Relaxed crystal structures

YFeAsO6 (P42/mmc), relaxed in r2SCAN+U+rVV10:
{"group": "P4_2/mmc", "cell": {"a": 5.278, "c": 7.47}, "sites": [["Y", "2e", 0, 0, 0.25], ["Fe", "2c", 0, 0.5, 0], ["As", "2d", 0, 0.5, 0.5], ["O", "4i", 0, 0.5, 0.2612], ["O", "8q", 0.2344, 0.2197, 0]]}

YFeAsO6 (P312), relaxed in r2SCAN+U+rVV10:
{"group": "P312", "cell": {"a": 4.859, "c": 4.858}, "sites": [["Y", "1a", 0, 0, 0], ["Fe", "1d", "1/3", "2/3", 0.5], ["As", "1f", "2/3", "1/3", 0.5], ["O", "6l", 0.3762, 0.0075, 0.288]]}

YFeAsO6 (P21/m), relaxed in r2SCAN+U+rVV10:
{"group": "P2_1/m", "cell": {"a": 9.073, "b": 5.528, "c": 4.459, "beta": 108.63}, "sites": [["Y", "2e", 0.3494, 0.25, 0.3239], ["Fe", "2a", 0, 0, 0], ["As", "2e", 0.333, 0.75, 0.8836], ["O", "2e", 0.5199, 0.75, 0.1363], ["O", "2e", 0.3782, 0.75, 0.542], ["O", "4f", 0.2319, 0.505, 0.9263], ["O", "2e", 0.0941, 0.25, 0.2767], ["O", "2e", 0.9373, 0.25, 0.7273]]}

YFeAsO6 (P1), relaxed in r2SCAN+U+rVV10:
{"group": "P1", "cell": {"a": 4.951, "b": 5.128, "c": 33.358, "alpha": 89.59, "beta": 96.02, "gamma": 89.8}, "sites": [["Y", "1a", 0.068, 0.03, 0.636], ["Y", "1a", 0.0074, 0.5363, 0.5509], ["Y", "1a", 0.4482, 0.5408, 0.4673], ["Y", "1a", 0.3896, 0.0447, 0.3843], ["Y", "1a", 0.8303, 0.0488, 0.3004], ["Y", "1a", 0.7718, 0.5528, 0.2175], ["Y", "1a", 0.2123, 0.5569, 0.1333], ["Y", "1a", 0.1544, 0.0607, 0.0523], ["As", "1a", 0.5638, 0.5335, 0.6325], ["As", "1a", 0.5073, 0.0365, 0.5511], ["As", "1a", 0.9486, 0.0406, 0.4678], ["As", "1a", 0.8893, 0.5448, 0.384], ["As", "1a", 0.3308, 0.5488, 0.301], ["As", "1a", 0.2715, 0.0528, 0.2171], ["As", "1a", 0.7129, 0.0569, 0.1343], ["As", "1a", 0.6534, 0.561, 0.0493], ["Fe", "1a", 0.328, 0.3548, 0.7158], ["Fe", "1a", 0.8571, 0.8468, 0.7171], ["Fe", "1a", 0.3843, 0.7921, 0.7642], ["Fe", "1a", 0.8685, 0.2891, 0.7668], ["Fe", "1a", 0.9349, 0.8998, 0.8313], ["Fe", "1a", 0.4082, 0.4025, 0.8308], ["Fe", "1a", 0.9252, 0.3404, 0.8777], ["Fe", "1a", 0.4866, 0.8404, 0.8774], ["O", "1a", 0.7157, 0.7821, 0.6589], ["O", "1a", 0.4342, 0.2952, 0.6599], ["O", "1a", 0.8051, 0.3842, 0.6084], ["O", "1a", 0.2904, 0.6833, 0.6072], ["O", "1a", 0.7767, 0.8874, 0.5779], ["O", "1a", 0.2779, 0.184, 0.5782], ["O", "1a", 0.6357, 0.2857, 0.525], ["O", "1a", 0.3416, 0.791, 0.5248], ["O", "1a", 0.1137, 0.2871, 0.494], ["O", "1a", 0.8204, 0.7913, 0.4939], ["O", "1a", 0.1817, 0.897, 0.4411], ["O", "1a", 0.6777, 0.1869, 0.4412], ["O", "1a", 0.1599, 0.3985, 0.4108], ["O", "1a", 0.6567, 0.6884, 0.4108], ["O", "1a", 0.0173, 0.7942, 0.358], ["O", "1a", 0.7247, 0.2977, 0.358], ["O", "1a", 0.4956, 0.7954, 0.3272], ["O", "1a", 0.2029, 0.2996, 0.3272], ["O", "1a", 0.5639, 0.4053, 0.2743], ["O", "1a", 0.0599, 0.6948, 0.2743], ["O", "1a", 0.5421, 0.9066, 0.244], ["O", "1a", 0.0388, 0.1964, 0.244], ["O", "1a", 0.3997, 0.3026, 0.1912], ["O", "1a", 0.1066, 0.8056, 0.1912], ["O", "1a", 0.8787, 0.3035, 0.1603], ["O", "1a", 0.584, 0.8076, 0.1603], ["O", "1a", -0.0528, 0.9103, 0.108], ["O", "1a", 0.4414, 0.206, 0.1081], ["O", "1a", -0.0796, 0.4009, 0.0766], ["O", "1a", 0.4243, 0.7188, 0.0764], ["O", "1a", 0.8097, 0.7917, 0.0241], ["O", "1a", 0.4623, 0.3316, 0.0243], ["O", "1a", 0.1975, 0.7042, 0.7061], ["O", "1a", -0.0017, 0.1805, 0.6983], ["O", "1a", 0.6691, 0.5654, 0.7402], ["O", "1a", 0.5651, 0.0722, 0.7399], ["O", "1a", 0.2314, 0.425, 0.7759], ["O", "1a", 0.0389, 0.9303, 0.7763], ["O", "1a", 0.7618, 0.2693, 0.8201], ["O", "1a", 0.5668, 0.7681, 0.8193], ["O", "1a", 0.2464, 0.1219, 0.8574], ["O", "1a", 0.1371, 0.6209, 0.8576], ["O", "1a", 0.817, 1.0012, 0.8898], ["O", "1a", 0.6126, 0.5028, 0.8904], ["O", "1a", 0.0475, 0.3866, 0.9548], ["O", "1a", -0.0676, 0.2706, 0.9795], ["O", "1a", 0.39, 0.9755, 0.9516], ["O", "1a", 0.2737, 0.8697, 0.9772]]}

YFeAsO6 (P-1), relaxed in r2SCAN+U+rVV10:
{"group": "P-1", "cell": {"a": 4.737, "b": 5.073, "c": 8.679, "alpha": 97.99, "beta": 102.97, "gamma": 88.11}, "sites": [["Y", "2i", 0.9419, 0.7031, 0.3222], ["Fe", "1a", 0, 0, 0], ["Fe", "1e", 0.5, 0.5, 0], ["As", "2i", 0.4294, 0.2305, 0.3384], ["O", "2i", 0.2256, -0.0212, 0.2237], ["O", "2i", 0.473, 0.4865, 0.2394], ["O", "2i", 0.7332, 0.0875, 0.4312], ["O", "2i", 0.2178, 0.3866, 0.455], ["O", "2i", 0.7069, 0.8084, 0.0776], ["O", "2i", 0.8549, 0.3256, 0.0731]]}

YFeAsO6 (P-1), relaxed in r2SCAN+U+rVV10:
{"group": "P-1", "cell": {"a": 4.882, "b": 5.079, "c": 8.62, "alpha": 94.55, "beta": 103.2, "gamma": 91.7}, "sites": [["Y", "2i", 0.9255, 0.726, 0.326], ["Fe", "1a", 0, 0, 0], ["Fe", "1e", 0.5, 0.5, 0], ["As", "2i", 0.4355, 0.2215, 0.3426], ["O", "2i", 0.2308, 0.9746, 0.2278], ["O", "2i", 0.5473, 0.4407, 0.231], ["O", "2i", 0.7262, 0.0823, 0.4431], ["O", "2i", 0.2246, 0.3968, 0.439], ["O", "2i", 0.7041, 0.8438, 0.0872], ["O", "2i", 0.9315, 0.4116, 0.0457]]}

YFeAsO6 (P-1), relaxed in r2SCAN+U+rVV10:
{"group": "P-1", "cell": {"a": 4.909, "b": 5.155, "c": 33.421, "alpha": 89.94, "beta": 95.91, "gamma": 89.91}, "sites": [["Y", "2i", 0.6697, 0.4312, 0.3374], ["Y", "2i", 0.6092, 0.9337, 0.2527], ["Y", "2i", 0.0501, 0.9347, 0.1685], ["Y", "2i", 0.9929, 0.4353, 0.0878], ["As", "2i", 0.1652, 0.9338, 0.3342], ["As", "2i", 0.109, 0.4339, 0.2526], ["As", "2i", 0.5508, 0.4346, 0.1696], ["As", "2i", 0.4915, 0.9356, 0.0844], ["Fe", "2i", 0.9284, 0.756, 0.4177], ["Fe", "2i", 0.4591, 0.2499, 0.4186], ["Fe", "2i", 0.9888, 0.1923, 0.4665], ["Fe", "2i", 0.467, 0.6943, 0.4693], ["O", "2i", 0.3172, 0.1829, 0.3605], ["O", "2i", 0.0359, 0.6972, 0.3615], ["O", "2i", 0.4069, 0.7841, 0.3098], ["O", "2i", 0.8913, 0.0823, 0.3088], ["O", "2i", 0.3793, 0.2861, 0.2793], ["O", "2i", 0.8785, 0.5822, 0.2796], ["O", "2i", 0.2385, 0.6813, 0.2265], ["O", "2i", 0.9424, 0.188, 0.2264], ["O", "2i", 0.7172, 0.682, 0.1954], ["O", "2i", 0.4206, 0.1865, 0.1953], ["O", "2i", 0.7856, 0.2873, 0.1432], ["O", "2i", 0.2788, 0.5826, 0.1433], ["O", "2i", 0.759, 0.7769, 0.1117], ["O", "2i", 0.2616, 0.0939, 0.1116], ["O", "2i", 0.6492, 0.1646, 0.0593], ["O", "2i", 0.2994, 0.7059, 0.0594], ["O", "2i", 0.7998, 0.1031, 0.408], ["O", "2i", 0.5997, 0.5796, 0.3994], ["O", "2i", 0.2726, 0.968, 0.4422], ["O", "2i", 0.1654, 0.4745, 0.4418], ["O", "2i", 0.8321, 0.8297, 0.478], ["O", "2i", 0.6404, 0.3358, 0.4772], ["O", "2i", 0.7657, 0.6426, 0.013], ["O", "2i", 0.1224, 0.247, 0.0124]]}

YFeAsO6 (Pna21), relaxed in r2SCAN+U+rVV10:
{"group": "Pna2_1", "cell": {"a": 10.489, "b": 5.138, "c": 7.053}, "sites": [["Y", "4a", 0.0435, 0.5399, 0.25], ["Fe", "4a", 0.1451, 0.0433, 0.9977], ["As", "4a", 0.1421, 0.0373, 0.5052], ["O", "4a", 0.9584, 0.2426, 0.0428], ["O", "4a", 0.9824, 0.2183, 0.4623], ["O", "4a", 0.2076, 0.3859, 0.0545], ["O", "4a", 0.2055, 0.3467, 0.438], ["O", "4a", 0.1456, 0.9341, 0.2526], ["O", "4a", 0.8751, 0.8398, 0.2483]]}

YTiAsO6 (P312), relaxed in r2SCAN+U+rVV10:
{"group": "P312", "cell": {"a": 4.984, "c": 4.823}, "sites": [["Y", "1a", 0, 0, 0], ["Ti", "1d", "1/3", "2/3", 0.5], ["As", "1f", "2/3", "1/3", 0.5], ["O", "6l", 0.3771, 0.0185, 0.2851]]}

YFeAsO6 (P21/c), relaxed in r2SCAN+U+rVV10:
{"group": "P2_1/c", "cell": {"a": 14.898, "b": 10.98, "c": 5.035, "beta": 88.41}, "sites": [["Y", "4e", 0.0808, 0.125, -0.0006], ["Y", "4e", 0.2565, 0.6254, 0.462], ["Fe", "4e", 0.3809, 0.1252, 0.019], ["Fe", "4e", 0.4255, 0.6802, 0.8078], ["As", "4e", 0.0867, 0.6247, 0.9875], ["As", "4e", 0.2472, 0.1235, 0.4892], ["O", "4e", 0.0034, 0.7053, 0.1431], ["O", "4e", 0.035, 0.545, 0.7459], ["O", "4e", 0.1351, 0.5429, 0.2323], ["O", "4e", 0.1629, 0.2026, 0.6411], ["O", "4e", 0.1714, 0.7021, 0.8342], ["O", "4e", 0.2026, 0.0472, 0.2319], ["O", "4e", 0.3054, 0.0467, 0.7208], ["O", "4e", 0.3269, 0.2126, 0.3348], ["O", "4e", 0.3446, 0.7134, 0.126], ["O", "4e", 0.3745, 0.5348, 0.6586], ["O", "4e", 0.4925, 0.1956, 0.9895], ["O", "4e", 0.5078, 0.5548, 0.0158]]}
